Relaxed crystal structures

Pb3Te2I2 (R-3m), relaxed in r2SCAN+rVV10:
{"group": "R-3m", "cell": {"a": 4.579, "c": 43.566}, "sites": [["Pb", "3a", 0, 0, 0], ["Pb", "6c", 0, 0, 0.4198], ["Te", "6c", 0, 0, 0.2901], ["I", "6c", 0, 0, 0.1294]]}

Pb3Te2I2 (C2/m), relaxed in r2SCAN+rVV10:
{"group": "C2/m", "cell": {"a": 15.105, "b": 4.577, "c": 7.921, "beta": 98.74}, "sites": [["Pb", "2d", 0, 0.5, 0.5], ["Pb", "4i", 0.2446, 0, 0.7275], ["Te", "4i", 0.126, 0, 0.3736], ["I", "4i", 0.3838, 0, 0.1225]]}

BiTeI (C2/m), relaxed in r2SCAN+D4:
{"group": "C2/m", "cell": {"a": 14.071, "b": 4.315, "c": 9.49, "beta": 127.62}, "sites": [["Bi", "4i", 0.1372, 0, 0.7573], ["Te", "4i", 0.1719, 0, 0.095], ["I", "4i", 0.5786, 0, 0.3709]]}

Pb5Te3I4 (P-1), relaxed in r2SCAN+rVV10:
{"group": "P-1", "cell": {"a": 7.874, "b": 7.945, "c": 7.971, "alpha": 99.78, "beta": 98.55, "gamma": 100.2}, "sites": [["Pb", "1a", 0, 0, 0], ["Pb", "2i", 0.1568, 0.5663, 0.3091], ["Pb", "2i", 0.2736, 0.1556, 0.5488], ["Te", "1h", 0.5, 0.5, 0.5], ["Te", "2i", 0.0727, 0.7855, 0.6456], ["I", "2i", 0.217, 0.3588, 0.9249], ["I", "2i", 0.3612, 0.9339, 0.202]]}
